Relaxed structures: Na2SrO2

In Na2SrO2, every Na atom was replaced by Li, K or Ag. Each began in the structure of Na2SrO2, and the atoms and the lattice relaxed within its symmetry.

Na2SrO2 (P-3m1), relaxed in PBEsol (VASP):
{"group": "P-3m1", "cell": {"a": 3.749, "c": 6.184}, "sites": [["Na", "2d", "1/3", "2/3", 0.3701], ["O", "2d", "1/3", "2/3", 0.7689], ["Sr", "1a", 0, 0, 0]]}

Na2SrO2 (P-3m1), relaxed in LDA (GPAW):
{"group": "P-3m1", "cell": {"a": 3.697, "c": 6.065}, "sites": [["Na", "2d", "1/3", "2/3", 0.3716], ["O", "2d", "1/3", "2/3", 0.7674], ["Sr", "1a", 0, 0, 0]]}

Na2SrO2 (P-3m1), relaxed in BLYP (SIESTA):
{"group": "P-3m1", "cell": {"a": 3.833, "c": 6.344}, "sites": [["Na", "2d", "1/3", "2/3", 0.3706], ["O", "2d", "1/3", "2/3", 0.7666], ["Sr", "1a", 0, 0, 0]]}

Li2SrO2 (P-3m1), relaxed in PBEsol (VASP):
{"group": "P-3m1", "cell": {"a": 3.488, "c": 5.634}, "sites": [["Li", "2d", "1/3", "2/3", 0.3926], ["O", "2d", "1/3", "2/3", 0.733], ["Sr", "1a", 0, 0, 0]]}

Li2SrO2 (P-3m1), relaxed in LDA (GPAW):
{"group": "P-3m1", "cell": {"a": 3.449, "c": 5.592}, "sites": [["Li", "2d", "1/3", "2/3", 0.3918], ["O", "2d", "1/3", "2/3", 0.7337], ["Sr", "1a", 0, 0, 0]]}

Li2SrO2 (P-3m1), relaxed in r2SCAN (VASP):
{"group": "P-3m1", "cell": {"a": 3.498, "c": 5.647}, "sites": [["Li", "2d", "1/3", "2/3", 0.3921], ["O", "2d", "1/3", "2/3", 0.731], ["Sr", "1a", 0, 0, 0]]}

Li2SrO2 (P-3m1), relaxed in mBEEF (VASP):
{"group": "P-3m1", "cell": {"a": 3.506, "c": 5.64}, "sites": [["Li", "2d", "1/3", "2/3", 0.3976], ["O", "2d", "1/3", "2/3", 0.7293], ["Sr", "1a", 0, 0, 0]]}

K2SrO2 (P-3m1), relaxed in PBEsol (VASP):
{"group": "P-3m1", "cell": {"a": 3.792, "c": 9.611}, "sites": [["K", "2d", "1/3", "2/3", 0.282], ["O", "2d", "1/3", "2/3", 0.8531], ["Sr", "1a", 0, 0, 0]]}

Ag2SrO2 (P-3m1), unstable to distortion according to a learned potential, relaxed in PBEsol (VASP):
{"group": "P-3m1", "cell": {"a": 3.602, "c": 6.869}, "sites": [["Ag", "2d", "1/3", "2/3", 0.3669], ["O", "2d", "1/3", "2/3", 0.7996], ["Sr", "1a", 0, 0, 0]]}

Ag2SrO2 (P-3m1), unstable to distortion according to a learned potential, relaxed in LDA (GPAW):
{"group": "P-3m1", "cell": {"a": 3.541, "c": 6.82}, "sites": [["Ag", "2d", "1/3", "2/3", 0.3679], ["O", "2d", "1/3", "2/3", 0.7993], ["Sr", "1a", 0, 0, 0]]}

Ag2SrO2 (P-3m1), unstable to distortion according to a learned potential, relaxed in r2SCAN (VASP):
{"group": "P-3m1", "cell": {"a": 3.657, "c": 6.871}, "sites": [["Ag", "2d", "1/3", "2/3", 0.3668], ["O", "2d", "1/3", "2/3", 0.7988], ["Sr", "1a", 0, 0, 0]]}

Ag2SrO2 (P-3m1), unstable to distortion according to a learned potential, relaxed in mBEEF (VASP):
{"group": "P-3m1", "cell": {"a": 3.678, "c": 6.998}, "sites": [["Ag", "2d", "1/3", "2/3", 0.3668], ["O", "2d", "1/3", "2/3", 0.8012], ["Sr", "1a", 0, 0, 0]]}

Ag2SrO2 (P-3m1), unstable to distortion according to a learned potential, relaxed in BLYP (SIESTA):
{"group": "P-3m1", "cell": {"a": 3.736, "c": 7.197}, "sites": [["Ag", "2d", "1/3", "2/3", 0.3632], ["O", "2d", "1/3", "2/3", 0.8045], ["Sr", "1a", 0, 0, 0]]}

Ag2SrO2 (P-3m1), held on the lattice of Na2SrO2, relaxed in PBEsol (VASP):
{"group": "P-3m1", "cell": {"a": 3.749, "c": 6.183}, "sites": [["Ag", "2d", "1/3", "2/3", 0.3698], ["O", "2d", "1/3", "2/3", 0.792], ["Sr", "1a", 0, 0, 0]]}

Ag2SrO2 (P-3m1), held on the lattice of Na2SrO2, relaxed in LDA (GPAW):
{"group": "P-3m1", "cell": {"a": 3.697, "c": 6.065}, "sites": [["Ag", "2d", "1/3", "2/3", 0.3697], ["O", "2d", "1/3", "2/3", 0.7915], ["Sr", "1a", 0, 0, 0]]}

Ag2SrO2 (P-3m1), held on the lattice of Na2SrO2, relaxed in r2SCAN (VASP):
{"group": "P-3m1", "cell": {"a": 3.754, "c": 6.153}, "sites": [["Ag", "2d", "1/3", "2/3", 0.3693], ["O", "2d", "1/3", "2/3", 0.792], ["Sr", "1a", 0, 0, 0]]}

Ag2SrO2 (P-3m1), held on the lattice of Na2SrO2, relaxed in mBEEF (VASP):
{"group": "P-3m1", "cell": {"a": 3.766, "c": 6.173}, "sites": [["Ag", "2d", "1/3", "2/3", 0.3708], ["O", "2d", "1/3", "2/3", 0.7927], ["Sr", "1a", 0, 0, 0]]}
